Relaxed surfaces of TiO2 (C2/m)

Miller indices refer to the conventional cell with roughly a = 12.2 Å, b = 3.7 Å, c = 6.5 Å, beta = 107.0°. A slab's termination, or an adsorbate's site, needn't be the most stable one. Unless it was free, the lattice is the bulk crystal's, which may come from another functional.

A (001) slab with H2O added as an adsorbate (2 H, 33 O and 16 Ti atoms), relaxed in r2SCAN with the first 14 atoms held:
51
Lattice="1.8666 6.0936 0 -7.4664 0 0 0 0 25.6236" pbc="T T F"
O -3.74 0.018 6.105
O -0.006 0.018 6.105
O -5.606 2.233 6.342
O -1.873 2.233 6.342
O -3.739 3.852 6.282
O -0.006 3.852 6.282
Ti -3.74 1.771 6.64
Ti -0.006 1.771 6.64
Ti -5.605 4.331 6.634
Ti -1.872 4.331 6.634
O -3.74 1.639 8.446
O -0.007 1.639 8.446
O -5.606 4.458 8.405
O -1.872 4.458 8.405
Ti -0.023 1.847 10.215
Ti -3.725 1.852 10.215
Ti -5.598 4.317 10.226
Ti -1.86 4.296 10.225
O -3.743 3.845 10.292
O -0.005 3.84 10.286
O -1.875 2.223 10.52
O -5.606 2.217 10.613
O -3.719 0.005 10.742
O -0.029 0.012 10.737
O -5.618 4.185 12.361
O -1.861 4.167 12.386
O -3.727 1.986 12.529
O -0.021 1.97 12.522
O -5.604 0.354 12.784
Ti -5.625 5.974 12.843
Ti -1.883 5.957 12.806
O -1.877 0.356 12.901
Ti -5.604 2.348 12.859
Ti -1.869 2.367 13.097
O -5.641 2.55 14.641
O -5.541 5.757 14.681
O -1.948 5.768 14.668
O -1.841 2.57 14.807
Ti -5.618 2.394 16.425
Ti -5.576 5.886 16.423
Ti -1.92 6.05 16.367
O -1.873 0.263 16.735
O -3.778 1.908 16.654
O -5.626 0.325 16.821
O 0.013 1.897 16.752
Ti -1.833 2.206 16.808
O -5.6 4.131 17.012
O -1.959 4.28 17.126
H -2.052 4.184 18.087
O -1.922 2.316 18.687
H -1.185 2.004 19.219

A (001) slab with H2O added as an adsorbate (2 H, 33 O and 16 Ti atoms), relaxed in r2SCAN with the first 14 atoms held:
51
Lattice="1.8666 6.0936 0 -7.4664 0 0 0 0 25.6236" pbc="T T F"
O -3.74 0.018 6.105
O -0.006 0.018 6.105
O -5.606 2.233 6.342
O -1.873 2.233 6.342
O -3.739 3.852 6.282
O -0.006 3.852 6.282
Ti -3.74 1.771 6.64
Ti -0.006 1.771 6.64
Ti -5.605 4.331 6.634
Ti -1.872 4.331 6.634
O -3.74 1.639 8.446
O -0.007 1.639 8.446
O -5.606 4.458 8.405
O -1.872 4.458 8.405
Ti -3.734 1.838 10.216
Ti -0.013 1.84 10.216
Ti -5.607 4.322 10.227
Ti -1.873 4.316 10.228
O -3.74 3.843 10.292
O -0.005 3.842 10.291
O -5.605 2.21 10.611
O -1.874 2.211 10.586
O -3.735 0.008 10.742
O -0.011 0.011 10.739
O -5.607 4.176 12.374
O -1.87 4.166 12.386
O -3.733 1.981 12.528
O -0.012 1.977 12.517
O -5.607 0.347 12.81
O -1.871 0.346 12.841
Ti -5.606 2.346 12.89
Ti -5.605 5.957 12.876
Ti -1.87 5.953 12.871
Ti -1.87 2.351 12.968
O -1.851 2.526 14.73
O -5.629 2.55 14.666
O -5.584 5.807 14.703
O -1.895 5.819 14.693
Ti -5.615 2.414 16.463
Ti -5.605 5.938 16.465
Ti -1.879 5.968 16.454
Ti -1.888 2.405 16.578
O -5.608 0.333 16.836
O -1.871 0.313 16.801
O 0.008 1.938 16.817
O -3.754 1.954 16.754
O -5.609 4.164 17.03
O -1.889 4.208 17.017
O -1.797 2.343 18.899
H -0.858 2.152 19.011
H -1.863 3.304 18.984

A (001) slab with H2O added as an adsorbate (2 H, 33 O and 16 Ti atoms), relaxed in r2SCAN with the first 14 atoms held:
51
Lattice="1.8666 6.0936 0 -7.4664 0 0 0 0 25.6236" pbc="T T F"
O -3.74 0.018 6.105
O -0.006 0.018 6.105
O -5.606 2.233 6.342
O -1.873 2.233 6.342
O -3.739 3.852 6.282
O -0.006 3.852 6.282
Ti -3.74 1.771 6.64
Ti -0.006 1.771 6.64
Ti -5.605 4.331 6.634
Ti -1.872 4.331 6.634
O -3.74 1.639 8.446
O -0.007 1.639 8.446
O -5.606 4.458 8.405
O -1.872 4.458 8.405
Ti -3.74 1.841 10.215
Ti -0.005 1.83 10.216
Ti -5.605 4.335 10.233
Ti -1.868 4.323 10.227
O -3.74 3.841 10.291
O -0.004 3.843 10.294
O -5.607 2.208 10.615
O -1.872 2.207 10.605
O -3.742 0.008 10.738
O -0.003 0.013 10.741
O -5.607 4.179 12.389
O -1.874 4.169 12.372
O -3.74 1.966 12.5
O -0.007 1.966 12.523
O -5.607 0.332 12.846
O -1.874 0.338 12.83
Ti -5.606 2.345 12.881
Ti -1.874 2.338 12.89
Ti -1.876 5.948 12.879
Ti -5.61 5.948 12.95
O -5.591 2.549 14.651
O -1.89 2.552 14.661
O -1.85 5.802 14.707
O -5.629 5.831 14.763
Ti -5.605 2.389 16.445
Ti -1.877 2.415 16.46
Ti -1.87 5.938 16.468
Ti -5.595 5.95 16.57
O -0.011 1.956 16.741
O -5.592 0.323 16.811
O -3.74 1.948 16.765
O -1.895 0.338 16.877
O -5.595 4.124 17.014
O -1.874 4.16 17.031
O 1.758 6.014 18.923
H -5.53 5.071 19.041
H 0.796 6.085 18.969

A (001) slab with NH3 added as an adsorbate (3 H, 1 N, 32 O and 16 Ti atoms), relaxed in r2SCAN with the first 14 atoms held:
52
Lattice="1.8666 6.0936 0 -7.4664 0 0 0 0 25.6236" pbc="T T F"
O -3.74 0.018 6.105
O -0.006 0.018 6.105
O -5.606 2.233 6.342
O -1.873 2.233 6.342
O -3.739 3.852 6.282
O -0.006 3.852 6.282
Ti -3.74 1.771 6.64
Ti -0.006 1.771 6.64
Ti -5.605 4.331 6.634
Ti -1.872 4.331 6.634
O -3.74 1.639 8.446
O -0.007 1.639 8.446
O -5.606 4.458 8.405
O -1.872 4.458 8.405
Ti -3.755 1.847 10.215
Ti 0.008 1.851 10.215
Ti -5.592 4.296 10.225
Ti -1.864 4.317 10.226
O -3.737 3.839 10.286
O -0.01 3.845 10.291
O -5.607 2.222 10.524
O -1.873 2.216 10.613
O -7.45 0.004 10.739
O -3.763 0.011 10.738
O -5.597 4.168 12.384
O -1.886 4.182 12.366
O -3.753 1.972 12.528
O 0.005 1.984 12.523
O -1.872 0.356 12.773
Ti -5.618 5.958 12.806
Ti -1.893 5.972 12.844
O -5.608 0.352 12.904
Ti -1.872 2.345 12.865
Ti -5.607 2.367 13.088
O -1.896 2.535 14.654
O -5.693 5.782 14.664
O -1.784 5.756 14.683
O -5.597 2.564 14.798
Ti -1.873 2.387 16.437
Ti -1.834 5.882 16.425
Ti 1.824 6.043 16.368
O -5.586 0.264 16.686
O -0.031 1.91 16.719
O -1.885 0.333 16.817
O -3.71 1.921 16.793
Ti -5.553 2.204 16.799
O -1.849 4.135 17.018
O -5.633 4.293 17.106
H -5.585 4.094 18.068
N -5.642 2.341 18.779
H -6.514 2.247 19.28
H -4.871 2.079 19.378

A (001) slab with NH3 added as an adsorbate (3 H, 1 N, 32 O and 16 Ti atoms), relaxed in r2SCAN with the first 14 atoms held:
52
Lattice="1.8666 6.0936 0 -7.4664 0 0 0 0 25.6236" pbc="T T F"
O -3.74 0.018 6.105
O -0.006 0.018 6.105
O -5.606 2.233 6.342
O -1.873 2.233 6.342
O -3.739 3.852 6.282
O -0.006 3.852 6.282
Ti -3.74 1.771 6.64
Ti -0.006 1.771 6.64
Ti -5.605 4.331 6.634
Ti -1.872 4.331 6.634
O -3.74 1.639 8.446
O -0.007 1.639 8.446
O -5.606 4.458 8.405
O -1.872 4.458 8.405
Ti -3.747 1.841 10.215
Ti 0.001 1.839 10.216
Ti -5.606 4.313 10.227
Ti -1.873 4.322 10.227
O -3.738 3.843 10.292
O -0.007 3.843 10.292
O -5.606 2.212 10.576
O -1.873 2.211 10.612
O -3.742 0.012 10.741
O -0.002 0.007 10.741
O -5.604 4.166 12.387
O -1.875 4.177 12.375
O -3.744 1.979 12.526
O 0 1.981 12.519
O -5.604 0.345 12.838
O -1.874 0.347 12.812
Ti -1.871 2.346 12.887
Ti -5.603 5.954 12.86
Ti -1.874 5.959 12.872
Ti -5.606 2.352 12.986
O -5.604 2.514 14.738
O -1.873 2.554 14.667
O -5.623 5.837 14.687
O -1.855 5.8 14.705
Ti -5.605 5.982 16.442
Ti -1.875 2.414 16.46
Ti -1.872 5.937 16.462
Ti -5.598 2.43 16.616
O -5.599 0.294 16.83
O -1.876 0.335 16.843
O -3.724 1.944 16.793
O -0.02 1.947 16.793
O -5.612 4.221 17.007
O -1.864 4.161 17.048
N -5.61 2.304 18.905
H -5.624 1.35 19.242
H -6.429 2.794 19.24
H -4.783 2.772 19.253

A (001) slab with NH3 added as an adsorbate (3 H, 1 N, 32 O and 16 Ti atoms), relaxed in r2SCAN with the first 14 atoms held:
52
Lattice="1.8666 6.0936 0 -7.4664 0 0 0 0 25.6236" pbc="T T F"
O -3.74 0.018 6.105
O -0.006 0.018 6.105
O -5.606 2.233 6.342
O -1.873 2.233 6.342
O -3.739 3.852 6.282
O -0.006 3.852 6.282
Ti -3.74 1.771 6.64
Ti -0.006 1.771 6.64
Ti -5.605 4.331 6.634
Ti -1.872 4.331 6.634
O -3.74 1.639 8.446
O -0.007 1.639 8.446
O -5.606 4.458 8.405
O -1.872 4.458 8.405
Ti -3.741 1.842 10.214
Ti -0.006 1.826 10.216
Ti -5.61 4.338 10.233
Ti -1.87 4.322 10.226
O -3.74 3.84 10.292
O -0.005 3.84 10.296
O -5.607 2.207 10.618
O -1.872 2.207 10.608
O -3.738 0.009 10.739
O -0.009 0.012 10.737
O -5.606 4.178 12.395
O -1.871 4.169 12.374
O -3.737 1.968 12.502
O -0.007 1.964 12.525
O -5.603 0.332 12.834
O -1.875 0.339 12.842
Ti -5.605 2.345 12.872
Ti -1.871 2.337 12.887
Ti -1.875 5.948 12.874
Ti -5.603 5.947 12.972
O -5.599 2.535 14.649
O -1.879 2.562 14.662
O -1.872 5.797 14.708
O -5.605 5.841 14.77
Ti -5.607 2.38 16.436
Ti -1.872 2.417 16.455
Ti -1.87 5.939 16.465
Ti -5.613 5.93 16.607
O -5.587 0.335 16.843
O -1.893 0.339 16.845
O -3.735 1.952 16.77
O -0.011 1.97 16.781
O -5.605 4.117 17.011
O -1.876 4.164 17.046
N -5.603 6.058 18.912
H 0.009 0.918 19.248
H -4.783 5.572 19.253
H 1.036 5.592 19.259

A (001) slab (32 O and 16 Ti atoms), relaxed in r2SCAN with the first 14 atoms held:
48
Lattice="1.8666 6.0936 0 -7.4664 0 0 0 0 25.6236" pbc="T T F"
O -3.74 0.018 6.105
O -0.006 0.018 6.105
O -5.606 2.233 6.342
O -1.873 2.233 6.342
O -3.739 3.852 6.282
O -0.006 3.852 6.282
Ti -3.74 1.771 6.64
Ti -0.006 1.771 6.64
Ti -5.605 4.331 6.634
Ti -1.872 4.331 6.634
O -3.74 1.639 8.446
O -0.007 1.639 8.446
O -5.606 4.458 8.405
O -1.872 4.458 8.405
Ti -3.74 1.837 10.216
Ti -0.006 1.837 10.216
Ti -5.606 4.324 10.228
Ti -1.873 4.324 10.228
O -3.739 3.842 10.292
O -0.006 3.842 10.292
O -5.606 2.209 10.604
O -1.873 2.21 10.606
O -3.738 0.01 10.741
O -0.006 0.011 10.741
O -5.605 4.173 12.38
O -1.873 4.174 12.382
O -3.739 1.974 12.516
O -0.006 1.975 12.517
O -5.606 0.342 12.83
O -1.872 0.342 12.831
Ti -5.605 2.347 12.907
Ti -1.872 2.347 12.906
Ti -5.605 5.953 12.894
Ti -1.872 5.954 12.894
O -5.605 2.546 14.676
O -1.871 2.545 14.676
O -5.605 5.82 14.716
O -1.873 5.822 14.716
Ti -5.604 2.415 16.482
Ti -1.871 2.413 16.482
Ti -5.605 5.949 16.487
Ti -1.873 5.948 16.487
O -5.605 0.333 16.84
O -1.872 0.333 16.839
O -3.738 1.952 16.78
O -0.005 1.951 16.779
O -5.605 4.168 17.017
O -1.871 4.167 17.015
